Relaxed surfaces of LaCu5Sn (P63/mmc)

Miller indices refer to the conventional cell with roughly a = 5.1 Å, c = 20.4 Å. A slab's termination, or an adsorbate's site, needn't be the most stable one. Unless it was free, the lattice is the bulk crystal's, which may come from another functional.

A (0001) slab (40 Cu, 8 La and 8 Sn atoms), relaxed in r2SCAN:
56
Lattice="5.0362 0 0 0 8.723 0 0 0 36.1368" pbc="T T F"
La 0 8.673 8.181
Cu 0 2.968 8.978
Cu 2.518 7.014 8.961
Sn 2.518 1.763 9.233
Sn 0 5.663 9.272
Cu 0 1.442 10.907
Cu 1.267 3.659 10.937
Cu 3.769 3.659 10.937
Cu 1.263 7.968 10.876
Cu 3.774 7.968 10.876
Cu 2.518 5.785 11.006
La 2.518 1.454 12.845
La 0 5.821 12.896
Cu 0 0.003 12.964
Cu 0 2.903 12.997
Cu 2.518 4.34 13.032
Cu 2.518 7.297 12.994
Cu 0 1.453 15.063
Cu 1.255 3.633 15.087
Cu 3.781 3.633 15.087
Cu 2.518 5.819 15.073
Cu 1.256 8 15.058
Cu 3.781 8 15.058
Sn 2.518 1.456 16.302
Sn 0 5.814 16.326
Cu 2.518 7.28 17.131
Cu 0 2.896 17.16
La 2.518 4.367 18.068
La 0 8.718 18.069
Cu 2.518 1.465 18.977
Cu 0 5.805 19.006
Sn 0 2.906 19.835
Sn 2.518 7.271 19.811
Cu 1.263 0.729 21.05
Cu 3.773 0.729 21.05
Cu 2.518 2.908 21.074
Cu 1.263 5.085 21.079
Cu 3.774 5.085 21.079
Cu 0 7.266 21.064
Cu 0 0.022 23.105
Cu 2.518 1.459 23.139
Cu 0 5.787 23.143
Cu 2.518 4.358 23.173
La 2.518 7.263 23.241
La 0 2.908 23.292
Cu 0 7.299 25.131
Cu 1.251 0.702 25.199
Cu 3.785 0.702 25.199
Cu 2.518 2.92 25.229
Cu 1.255 5.117 25.261
Cu 3.781 5.117 25.261
Sn 0 2.599 26.904
Sn 2.518 7.422 26.865
Cu 2.518 1.394 27.159
Cu 0 6.07 27.176
La 2.518 4.411 27.956

A (0001) slab (20 Cu, 4 La and 4 Sn atoms), relaxed in r2SCAN with the first 14 atoms held:
28
Lattice="5.0362 0 0 -2.5181 4.3615 0 0 0 35.1808" pbc="T T F"
Cu 0 0 12.944
La 2.518 1.454 12.944
Cu 0 2.908 12.944
Cu 0 1.454 15.042
Cu -1.259 3.635 15.042
Cu 1.259 3.635 15.042
Sn 2.518 1.454 16.336
Cu 0 2.908 17.112
La 0 0 18.068
Cu 2.518 1.454 19.024
Sn 0 2.908 19.801
Cu 1.259 0.727 21.095
Cu 3.777 0.727 21.095
Cu 2.518 2.908 21.095
La 0 0 7.978
Cu 0 2.908 8.784
Sn 2.518 1.454 9.449
Cu 0 1.449 10.866
Cu -1.263 3.637 10.866
Cu 1.263 3.637 10.866
La 0 2.908 23.144
Cu 0 0 23.197
Cu 2.518 1.454 23.204
Cu 1.245 0.719 25.264
Cu 3.792 0.719 25.264
Cu 2.518 2.924 25.264
Sn 0 2.908 26.625
Cu 2.518 1.454 27.163

A (10-10) slab (60 Cu, 12 La and 12 Sn atoms), relaxed in r2SCAN:
84
Lattice="5.0362 0 0 0 20.4968 0 0 0 27.271" pbc="T T F"
Sn 0 12.017 7.819
La 0 15.373 7.806
Sn 0 18.728 7.819
Cu 0 5.124 7.922
Cu 0 0.939 8.024
Cu 0 9.309 8.024
Cu 2.518 13.149 7.95
Cu 2.518 17.596 7.95
Cu 1.236 3.021 8.61
Cu 3.8 3.021 8.61
Cu 1.236 7.227 8.61
Cu 3.8 7.227 8.61
Cu 2.518 5.124 8.868
La 2.518 0.025 9.175
La 2.518 10.223 9.175
Cu 2.518 15.373 9.244
Cu 1.252 13.286 10.037
Cu 3.784 13.286 10.037
Cu 1.252 17.459 10.037
Cu 3.784 17.459 10.037
Cu 0 11.194 10.647
Cu 0 19.551 10.647
Cu 2.518 3.095 10.719
La 0 5.124 10.748
Cu 2.518 7.154 10.719
Cu 0 15.373 10.68
Sn 0 1.722 10.798
Sn 0 8.527 10.798
Cu 2.518 0.963 12.132
Cu 2.518 9.285 12.132
Sn 2.518 11.962 12.137
Sn 2.518 18.784 12.137
Cu 2.518 5.124 12.232
Cu 0 13.262 12.201
La 2.518 15.373 12.188
Cu 0 17.483 12.201
Cu 1.264 3.029 12.904
Cu 3.772 3.029 12.904
Cu 1.264 7.219 12.904
Cu 3.772 7.219 12.904
La 0 0 13.635
Cu 0 5.124 13.636
La 0 10.248 13.635
Cu 0 15.373 13.635
Cu 1.264 13.278 14.367
Cu 3.772 13.278 14.367
Cu 1.264 17.468 14.367
Cu 3.772 17.468 14.367
Cu 2.518 15.373 15.039
Sn 2.518 1.713 15.134
Cu 0 3.014 15.07
La 2.518 5.124 15.083
Cu 0 7.235 15.07
Sn 2.518 8.535 15.134
Cu 2.518 11.212 15.139
Cu 2.518 19.533 15.139
Sn 0 11.97 16.473
La 0 15.373 16.523
Sn 0 18.775 16.473
Cu 0 0.946 16.624
Cu 0 5.124 16.591
Cu 0 9.303 16.624
Cu 2.518 13.343 16.552
Cu 2.518 17.402 16.552
Cu 1.252 3.038 17.234
Cu 3.784 3.038 17.234
Cu 1.252 7.211 17.234
Cu 3.784 7.211 17.234
Cu 2.518 5.124 18.027
La 2.518 10.273 18.096
La 2.518 20.472 18.096
Cu 2.518 15.373 18.403
Cu 1.236 13.27 18.661
Cu 3.8 13.27 18.661
Cu 1.236 17.476 18.661
Cu 3.8 17.476 18.661
Cu 0 11.188 19.247
Cu 0 19.558 19.247
Cu 2.518 2.9 19.321
Cu 2.518 7.348 19.321
Cu 0 15.373 19.349
Sn 0 1.769 19.452
La 0 5.124 19.465
Sn 0 8.479 19.452

A (10-11) slab (60 Cu, 12 La and 12 Sn atoms), relaxed in r2SCAN with the first 31 atoms held:
84
Lattice="5.0362 0 0 2.5181 20.9557 0 0 0 28.3571" pbc="T T F"
Cu 2.518 1.75 12.005
La 2.518 9.116 12.086
Cu 2.518 16.482 12.167
La 5.036 3.802 12.442
Sn 5.036 17.749 12.436
Cu 2.518 5.853 12.878
Cu 5.036 20.378 12.996
Sn 5.036 7.119 13.147
Cu 2.518 14.128 13.153
Cu 3.777 11.925 13.427
Cu 6.295 11.925 13.427
Cu 5.036 9.749 13.707
Cu 2.518 3.499 13.864
Cu 1.259 1.296 14.138
Cu 3.777 1.296 14.138
La 2.518 19.14 14.219
Cu 3.777 16.029 14.3
Cu 6.295 16.029 14.3
Cu 5.036 13.826 14.575
Cu 2.518 7.576 14.731
Cu 1.259 5.399 15.011
Cu 3.777 5.399 15.011
Cu 5.036 3.196 15.286
Sn 2.518 10.205 15.291
Cu 5.036 17.903 15.442
Cu 5.036 11.471 15.56
La 2.518 13.523 15.997
Sn 5.036 20.532 16.002
Cu 5.036 0.842 16.271
La 5.036 8.208 16.352
Cu 5.036 15.575 16.433
La 5.036 10.2 8.048
Cu 5.036 17.715 8.141
La 2.518 4.738 8.259
Sn 2.518 18.612 8.251
Cu 5.036 6.812 8.672
Sn 2.518 8.053 8.755
Cu 5.036 0.364 8.921
Cu 5.036 15.065 8.947
Cu 3.801 12.854 9.216
Cu 6.271 12.854 9.216
Cu 2.518 10.738 9.427
Cu 5.036 4.447 9.571
Cu 1.235 2.289 9.875
Cu 3.801 2.289 9.875
Cu 2.518 14.832 9.947
La 5.036 20.152 9.895
Cu 3.777 16.965 10.065
Cu 6.295 16.965 10.065
Cu 5.036 8.498 10.473
Cu 1.28 6.325 10.741
Cu 3.757 6.325 10.741
Cu 2.518 4.123 10.994
Sn 5.036 11.108 11.118
Cu 2.518 18.844 11.15
Cu 2.518 12.416 11.3
La 5.036 14.45 11.7
Sn 5.036 0.474 11.791
Sn 2.518 16.831 16.638
La 2.518 2.88 16.724
Cu 5.036 4.963 17.108
Cu 2.518 19.4 17.277
Sn 2.518 6.24 17.461
Cu 5.036 13.176 17.457
Cu 3.788 10.937 17.694
Cu 6.284 10.937 17.694
Cu 2.518 8.708 18.279
Cu 1.258 0.315 18.356
Cu 3.779 0.315 18.356
Cu 5.036 2.431 18.542
La 5.036 18.102 18.544
Cu 3.761 15.031 18.564
Cu 6.312 15.031 18.564
Cu 2.518 12.89 18.843
Cu 5.036 6.688 18.91
Cu 1.281 4.413 19.111
Cu 3.755 4.413 19.111
Cu 2.518 2.208 19.467
Cu 2.518 16.934 19.537
Sn 5.036 9.25 19.649
Cu 2.518 10.607 19.786
La 5.036 12.479 20.191
Sn 2.518 19.644 20.18
Cu 5.036 20.537 20.298

A (10-12) slab (60 Cu, 12 La and 12 Sn atoms), relaxed in r2SCAN:
84
Lattice="5.0362 0 0 0 22.2758 0 0 0 28.2686" pbc="T T F"
Cu 1.215 12.015 8.141
Cu 3.822 12.015 8.141
Cu 2.518 9.9 8.207
Cu 0 14.212 8.259
Sn 0 21.589 8.262
Cu 2.518 0.569 8.73
Cu 2.518 13.844 9.04
Sn 0 9.711 9.169
Cu 2.518 20.487 9.204
La 0 2.45 9.429
Cu 1.244 15.803 9.728
Cu 3.792 15.803 9.728
La 0 18.719 9.932
La 2.518 7.583 10.088
Cu 2.518 11.316 10.085
Cu 2.518 4.38 10.426
Sn 0 5.488 10.748
Cu 1.246 21.999 10.714
Cu 3.79 21.999 10.714
Cu 2.518 1.921 10.813
La 0 13.033 10.786
Cu 2.518 17.451 11.044
Cu 0 8.051 11.684
Cu 2.518 14.952 11.653
Cu 1.247 10.255 11.898
Cu 3.789 10.255 11.898
Cu 0 1.362 12.15
Sn 2.518 19.901 12.061
Cu 2.518 12.471 12.213
Sn 0 16.142 12.188
Cu 1.243 3.523 12.367
Cu 3.793 3.523 12.367
Cu 2.518 5.713 12.505
Cu 0 21.113 12.659
Cu 0 18.656 13.034
Sn 2.518 8.204 13.396
Cu 0 11.88 13.436
La 2.518 0.744 13.511
Cu 1.256 14.103 13.645
Cu 3.78 14.103 13.645
Cu 0 9.358 13.876
La 0 6.014 14.134
La 2.518 17.152 14.134
Cu 0 2.67 14.393
Cu 1.256 20.201 14.624
Cu 3.78 20.201 14.624
Cu 0 0.148 14.833
La 2.518 11.284 14.757
Sn 2.518 3.824 14.873
Cu 0 15.648 15.235
Cu 0 13.191 15.609
Cu 2.518 6.315 15.763
Cu 1.243 8.506 15.902
Cu 3.793 8.506 15.902
Cu 0 10.666 16.119
Sn 0 18.162 16.081
Cu 2.518 21.833 16.056
Sn 2.518 14.403 16.207
Cu 1.247 1.773 16.371
Cu 3.789 1.773 16.371
Cu 0 3.977 16.584
Cu 2.518 19.352 16.615
Cu 2.518 16.853 17.224
Sn 0 6.54 17.521
Cu 2.518 10.107 17.456
La 0 21.271 17.483
Cu 1.246 12.305 17.555
Cu 3.79 12.305 17.555
Cu 2.518 7.649 17.842
Cu 2.518 0.712 18.184
La 2.518 4.446 18.18
La 0 15.585 18.336
Cu 1.244 18.501 18.54
Cu 3.792 18.501 18.54
La 0 9.578 18.84
Sn 0 2.317 19.099
Cu 2.518 13.817 19.065
Cu 2.518 20.46 19.228
Cu 2.518 11.459 19.539
Sn 0 12.715 20.007
Cu 0 20.092 20.009
Cu 1.215 0.014 20.127
Cu 3.822 0.014 20.127
Cu 2.518 2.128 20.062

A (10-13) slab (60 Cu, 12 La and 12 Sn atoms), relaxed in r2SCAN with the first 36 atoms held:
84
Lattice="5.0362 0 0 2.5181 24.3172 0 0 0 28.286" pbc="T T F"
Cu 3.777 16.681 11.999
Cu 6.295 16.681 11.999
Cu 2.518 1.972 12.096
Cu 5.036 23.739 12.193
Cu 5.036 21.212 12.304
Cu 1.259 4.132 12.612
Cu 3.777 4.132 12.612
La 2.518 13.74 12.709
Cu 2.518 8.662 12.917
La 2.518 19.624 13.015
Cu 5.036 6.268 13.113
La 5.036 1.19 13.321
Cu 1.259 10.798 13.418
Cu 3.777 10.798 13.418
Cu 5.036 18.035 13.726
Cu 5.036 15.508 13.837
Cu 5.036 12.958 13.934
Cu 3.777 22.566 14.031
Cu 6.295 22.566 14.031
Cu 2.518 0.408 14.547
Cu 2.518 2.958 14.45
Sn 2.518 16.599 14.534
Sn 5.036 8.534 14.56
La 2.518 6.292 14.853
Sn 5.036 4.049 15.147
Cu 2.518 12.175 15.16
Sn 5.036 20.301 15.173
Cu 2.518 9.625 15.256
Cu 3.777 14.334 15.676
Cu 6.295 14.334 15.676
Cu 2.518 23.943 15.772
Cu 2.518 21.392 15.869
Cu 2.518 18.865 15.98
Cu 1.259 1.785 16.288
Cu 3.777 1.785 16.288
La 5.036 11.393 16.385
Sn 2.518 0.573 7.922
Cu 5.036 1.754 8.583
Cu 2.518 23.657 8.684
La 5.036 21.889 9.321
La 2.518 3.517 9.585
Cu 5.036 11.08 9.589
Cu 3.729 13.165 9.949
Cu 6.343 13.165 9.949
Cu 2.518 20.376 10.13
Cu 2.518 15.333 10.326
Cu 1.272 0.618 10.406
Cu 3.764 0.618 10.406
Cu 2.518 17.989 10.367
Sn 2.518 10.734 10.582
Cu 5.036 2.782 10.842
Cu 5.036 5.288 10.841
Sn 5.036 18.858 10.802
La 5.036 8.536 11.166
Cu 5.036 14.741 11.221
Sn 2.518 6.343 11.41
Sn 2.518 22.669 11.463
Cu 5.036 12.053 11.711
Cu 5.036 6.289 16.568
La 5.036 17.319 16.813
Cu 2.518 3.881 16.86
La 5.036 23.169 17.007
Cu 1.272 8.418 17.06
Cu 3.764 8.418 17.06
Cu 2.518 13.061 17.466
Cu 2.518 15.453 17.506
Cu 2.518 10.523 17.615
Cu 3.792 20.206 17.612
Cu 6.281 20.206 17.612
Cu 5.036 0.506 18.001
Sn 2.518 6.181 18.29
Sn 5.036 14.355 18.26
La 5.036 3.989 18.539
Cu 2.518 22.046 18.58
Cu 5.036 7.278 18.852
Cu 5.036 9.763 18.863
Cu 3.836 11.906 19.145
Cu 6.237 11.906 19.145
Sn 2.518 1.816 19.2
Cu 5.036 21.568 19.296
Cu 3.814 23.707 19.768
Cu 6.259 23.707 19.768
La 2.518 8.961 19.947
Cu 5.036 1.468 20.148
